Relaxed surfaces of CuGa3As2Te2 (P-4m2)

Miller indices refer to the conventional cell with roughly a = 4.2 Å, c = 11.9 Å. A slab's termination, or an adsorbate's site, needn't be the most stable one. Unless it was free, the lattice is the bulk crystal's, which may come from another functional.

A (114) slab (8 As, 4 Cu, 12 Ga and 8 Te atoms), relaxed in r2SCAN with the first 16 atoms held:
32
Lattice="5.8209 0 0 0 16.5668 0 0 0 20.727" pbc="T T F"
Ga 2.91 2.07 9.201
As 4.366 0.067 9.268
Te 4.366 4.26 9.319
Cu 2.91 6.341 9.328
Te 4.366 8.421 9.337
Ga 2.91 14.624 9.328
As 4.366 12.614 9.388
Ga 2.91 10.611 9.456
Ga 0 0.025 11.271
As 1.455 14.588 11.339
Te 1.455 2.215 11.39
Cu 0 4.295 11.399
Te 1.455 6.376 11.408
Ga 0 12.579 11.399
Ga 0 8.566 11.526
As 1.455 10.569 11.459
Te 1.636 6.333 6.999
As 1.669 2.078 7.055
Te 1.636 10.582 7.127
As 1.661 14.666 7.17
Ga 0.546 4.142 7.679
Ga 0.461 0.121 7.776
Cu 0.489 8.414 7.759
Ga 0.385 12.746 7.826
Ga 3.295 14.457 12.901
Cu 3.399 2.222 12.968
Ga 3.456 6.493 13.048
Ga 3.372 10.515 12.951
Te 4.546 0.054 13.6
As 4.571 12.537 13.557
Te 4.547 4.302 13.728
As 4.58 8.557 13.672

A (114) slab with O added as an adsorbate (8 As, 4 Cu, 12 Ga, 1 O and 8 Te atoms), relaxed in r2SCAN with the first 16 atoms held:
33
Lattice="5.8209 0 0 0 16.5668 0 0 0 20.727" pbc="T T F"
Te 1.636 6.333 5.749
As 1.669 2.078 5.805
Te 1.636 10.582 5.877
As 1.661 14.666 5.92
Ga 0.546 4.142 6.429
Ga 0.461 0.121 6.526
Cu 0.489 8.414 6.509
Ga 0.385 12.746 6.576
As 4.366 0.067 8.018
Ga 2.91 2.07 7.951
Te 4.366 4.26 8.069
Cu 2.91 6.341 8.078
Te 4.366 8.421 8.087
As 4.366 12.614 8.138
Ga 2.91 14.624 8.078
Ga 2.91 10.611 8.206
Ga 5.815 0.079 10.066
As 1.315 10.611 10.078
As 1.445 14.617 10.08
Te 1.478 2.237 10.184
Te 1.507 6.251 10.21
Ga 5.765 12.639 10.175
Cu 5.619 4.259 10.368
Ga 0.03 8.458 10.36
Ga 3.275 14.457 11.642
Ga 3.675 6.133 11.713
Ga 3.055 10.817 11.695
Cu 3.372 2.061 11.768
O 3.206 9.17 12.371
As 4.541 12.559 12.351
Te 4.576 16.533 12.408
As 4.71 8.188 12.528
Te 4.572 4.002 12.715

A (114) slab with O added as an adsorbate (8 As, 4 Cu, 12 Ga, 1 O and 8 Te atoms), relaxed in r2SCAN with the first 16 atoms held:
33
Lattice="5.8209 0 0 0 16.5668 0 0 0 20.727" pbc="T T F"
Te 1.636 6.333 5.749
As 1.669 2.078 5.805
Te 1.636 10.582 5.877
As 1.661 14.666 5.92
Ga 0.546 4.142 6.429
Ga 0.461 0.121 6.526
Cu 0.489 8.414 6.509
Ga 0.385 12.746 6.576
As 4.366 0.067 8.018
Ga 2.91 2.07 7.951
Te 4.366 4.26 8.069
Cu 2.91 6.341 8.078
Te 4.366 8.421 8.087
As 4.366 12.614 8.138
Ga 2.91 14.624 8.078
Ga 2.91 10.611 8.206
As 1.38 14.579 10.017
Ga 0.017 0.102 10.084
Te 1.373 6.32 10.134
Te 1.574 2.25 10.245
As 1.419 10.597 10.168
Ga 5.762 12.589 10.184
Ga 5.807 8.568 10.314
Cu 5.61 4.18 10.372
Cu 3.713 2.496 11.607
Ga 3.325 10.59 11.669
Ga 3.017 14.314 11.743
Ga 3.348 6.627 11.772
As 4.535 12.579 12.341
As 4.51 8.648 12.417
Te 4.795 0.428 12.482
O 3.155 15.914 12.554
Te 4.504 4.578 12.69

A (114) slab with O added as an adsorbate (8 As, 4 Cu, 12 Ga, 1 O and 8 Te atoms, net moment 1.2 μB), relaxed in r2SCAN with the first 16 atoms held:
33
Lattice="5.8209 0 0 0 16.5668 0 0 0 20.727" pbc="T T F"
Te 1.636 6.333 5.749
As 1.669 2.078 5.805
Te 1.636 10.582 5.877
As 1.661 14.666 5.92
Ga 0.546 4.142 6.429
Ga 0.461 0.121 6.526
Cu 0.489 8.414 6.509
Ga 0.385 12.746 6.576
As 4.366 0.067 8.018
Ga 2.91 2.07 7.951
Te 4.366 4.26 8.069
Cu 2.91 6.341 8.078
Te 4.366 8.421 8.087
As 4.366 12.614 8.138
Ga 2.91 14.624 8.078
Ga 2.91 10.611 8.206
Te 1.418 2.188 10.139
Te 1.408 6.365 10.133
As 1.41 10.725 10.162
As 1.584 14.658 10.167
Ga 5.517 16.301 10.229
Cu 5.672 4.266 10.319
Ga 0.034 8.677 10.313
Ga 5.556 12.953 10.349
O 4.56 14.644 10.336
Cu 3.284 2.425 11.708
Ga 3.432 6.587 11.747
Ga 3.279 10.605 11.702
Ga 3.398 14.563 11.808
As 4.544 8.621 12.395
Te 4.454 0.352 12.613
Te 4.516 4.419 12.603
As 4.494 12.477 12.581

A (114) slab with S added as an adsorbate (8 As, 4 Cu, 12 Ga, 1 S and 8 Te atoms), relaxed in r2SCAN with the first 16 atoms held:
33
Lattice="5.8209 0 0 0 16.5668 0 0 0 20.727" pbc="T T F"
Te 1.636 6.333 5.749
As 1.669 2.078 5.805
Te 1.636 10.582 5.877
As 1.661 14.666 5.92
Ga 0.546 4.142 6.429
Ga 0.461 0.121 6.526
Cu 0.489 8.414 6.509
Ga 0.385 12.746 6.576
As 4.366 0.067 8.018
Ga 2.91 2.07 7.951
Te 4.366 4.26 8.069
Cu 2.91 6.341 8.078
Te 4.366 8.421 8.087
As 4.366 12.614 8.138
Ga 2.91 14.624 8.078
Ga 2.91 10.611 8.206
Ga 5.815 0.078 10.068
As 1.381 10.614 10.109
As 1.452 14.613 10.079
Te 1.464 2.247 10.182
Te 1.467 6.306 10.222
Ga 5.784 12.628 10.171
Cu 5.597 4.299 10.388
Ga 5.808 8.558 10.353
Ga 3.296 14.408 11.625
Ga 3.695 6.099 11.656
Cu 3.351 2.01 11.767
Ga 3.024 10.728 11.868
As 4.56 12.505 12.335
Te 4.578 16.496 12.406
As 4.895 8.019 12.595
Te 4.522 3.965 12.714
S 2.929 8.997 13.221

A (114) slab with S added as an adsorbate (8 As, 4 Cu, 12 Ga, 1 S and 8 Te atoms), relaxed in r2SCAN with the first 16 atoms held:
33
Lattice="5.8209 0 0 0 16.5668 0 0 0 20.727" pbc="T T F"
Te 1.636 6.333 5.749
As 1.669 2.078 5.805
Te 1.636 10.582 5.877
As 1.661 14.666 5.92
Ga 0.546 4.142 6.429
Ga 0.461 0.121 6.526
Cu 0.489 8.414 6.509
Ga 0.385 12.746 6.576
As 4.366 0.067 8.018
Ga 2.91 2.07 7.951
Te 4.366 4.26 8.069
Cu 2.91 6.341 8.078
Te 4.366 8.421 8.087
As 4.366 12.614 8.138
Ga 2.91 14.624 8.078
Ga 2.91 10.611 8.206
Ga 0.013 0.077 10.07
Te 1.365 6.326 10.113
As 1.454 14.606 10.068
Te 1.51 2.25 10.244
As 1.42 10.562 10.17
Ga 5.819 12.594 10.197
Ga 5.771 8.55 10.314
Cu 5.57 4.234 10.372
Ga 3.289 14.394 11.618
Cu 3.536 2.105 11.73
Ga 3.329 10.518 11.669
Ga 3.015 6.73 12.084
As 4.55 12.496 12.323
As 4.517 8.583 12.447
Te 4.589 16.482 12.388
Te 4.745 4.001 12.788
S 2.764 5.201 13.642

A (114) slab with S added as an adsorbate (8 As, 4 Cu, 12 Ga, 1 S and 8 Te atoms), relaxed in r2SCAN with the first 16 atoms held:
33
Lattice="5.8209 0 0 0 16.5668 0 0 0 20.727" pbc="T T F"
Te 1.636 6.333 5.749
As 1.669 2.078 5.805
Te 1.636 10.582 5.877
As 1.661 14.666 5.92
Ga 0.546 4.142 6.429
Ga 0.461 0.121 6.526
Cu 0.489 8.414 6.509
Ga 0.385 12.746 6.576
As 4.366 0.067 8.018
Ga 2.91 2.07 7.951
Te 4.366 4.26 8.069
Cu 2.91 6.341 8.078
Te 4.366 8.421 8.087
As 4.366 12.614 8.138
Ga 2.91 14.624 8.078
Ga 2.91 10.611 8.206
Ga 0.002 0.088 10.08
As 1.449 14.62 10.071
Te 1.525 2.238 10.215
Te 1.373 6.344 10.155
As 1.415 10.59 10.164
Ga 5.811 12.619 10.196
Cu 5.625 4.254 10.341
Ga 5.772 8.58 10.315
Ga 3.334 10.571 11.643
Ga 3.279 14.431 11.628
Cu 3.544 2.111 11.68
Ga 3.059 6.763 12.101
As 4.54 12.536 12.322
S 4.856 3.716 12.367
As 4.516 8.648 12.443
Te 4.583 16.501 12.407
Te 3.285 4.908 13.829

A (114) slab with S added as an adsorbate (8 As, 4 Cu, 12 Ga, 1 S and 8 Te atoms), relaxed in r2SCAN with the first 16 atoms held:
33
Lattice="5.8209 0 0 0 16.5668 0 0 0 20.727" pbc="T T F"
Te 1.636 6.333 5.749
As 1.669 2.078 5.805
Te 1.636 10.582 5.877
As 1.661 14.666 5.92
Ga 0.546 4.142 6.429
Ga 0.461 0.121 6.526
Cu 0.489 8.414 6.509
Ga 0.385 12.746 6.576
As 4.366 0.067 8.018
Ga 2.91 2.07 7.951
Te 4.366 4.26 8.069
Cu 2.91 6.341 8.078
Te 4.366 8.421 8.087
As 4.366 12.614 8.138
Ga 2.91 14.624 8.078
Ga 2.91 10.611 8.206
Ga 0.063 0.058 9.996
Te 1.35 6.305 10.137
As 1.486 14.598 10.055
Te 1.519 2.24 10.185
As 1.403 10.61 10.191
Ga 5.753 12.644 10.248
Cu 5.639 4.225 10.334
Ga 5.804 8.575 10.324
Ga 3.305 10.53 11.722
Ga 3.377 6.359 11.759
Ga 3.064 14.616 11.958
Cu 3.046 1.681 12.203
As 4.484 8.483 12.408
As 4.454 12.605 12.381
Te 5.079 0.033 12.544
Te 4.305 4.044 12.505
S 2.149 16.384 13.149

A (114) slab with S added as an adsorbate (8 As, 4 Cu, 12 Ga, 1 S and 8 Te atoms, net moment 0.7 μB), relaxed in r2SCAN with the first 16 atoms held:
33
Lattice="5.8209 0 0 0 16.5668 0 0 0 20.727" pbc="T T F"
Te 1.636 6.333 5.749
As 1.669 2.078 5.805
Te 1.636 10.582 5.877
As 1.661 14.666 5.92
Ga 0.546 4.142 6.429
Ga 0.461 0.121 6.526
Cu 0.489 8.414 6.509
Ga 0.385 12.746 6.576
As 4.366 0.067 8.018
Ga 2.91 2.07 7.951
Te 4.366 4.26 8.069
Cu 2.91 6.341 8.078
Te 4.366 8.421 8.087
As 4.366 12.614 8.138
Ga 2.91 14.624 8.078
Ga 2.91 10.611 8.206
Ga 5.76 0.007 10.134
As 1.477 10.589 10.137
Ga 0.065 12.623 10.097
As 1.526 14.623 10.077
Te 1.463 2.209 10.202
Te 1.368 6.376 10.155
Cu 5.672 4.246 10.329
Ga 5.729 8.641 10.384
Cu 3.381 2.222 11.805
Ga 3.351 6.564 11.833
Ga 3.126 10.77 11.984
Ga 3.067 14.259 11.995
As 4.911 12.556 12.33
Te 4.451 16.562 12.441
As 4.42 8.667 12.492
Te 4.458 4.358 12.587
S 1.851 12.559 13.12

A (114) slab (8 As, 4 Cu, 12 Ga and 8 Te atoms), relaxed in r2SCAN with the first 16 atoms held:
32
Lattice="5.8209 0 0 0 16.5668 0 0 0 20.727" pbc="T T F"
Te 1.636 6.333 5.749
As 1.669 2.078 5.805
Te 1.636 10.582 5.877
As 1.661 14.666 5.92
Ga 0.546 4.142 6.429
Ga 0.461 0.121 6.526
Cu 0.489 8.414 6.509
Ga 0.385 12.746 6.576
As 4.366 0.067 8.018
Ga 2.91 2.07 7.951
Te 4.366 4.26 8.069
Cu 2.91 6.341 8.078
Te 4.366 8.421 8.087
As 4.366 12.614 8.138
Ga 2.91 14.624 8.078
Ga 2.91 10.611 8.206
Ga 0.005 0.082 10.066
Te 1.372 6.31 10.136
As 1.446 14.616 10.081
Te 1.486 2.244 10.198
As 1.423 10.584 10.17
Ga 5.807 12.605 10.203
Ga 5.807 8.559 10.316
Cu 5.612 4.222 10.358
Ga 3.279 14.475 11.649
Ga 3.329 10.525 11.678
Cu 3.437 2.241 11.766
Ga 3.37 6.488 11.777
As 4.526 12.539 12.329
Te 4.555 0.049 12.384
As 4.506 8.553 12.415
Te 4.444 4.348 12.651
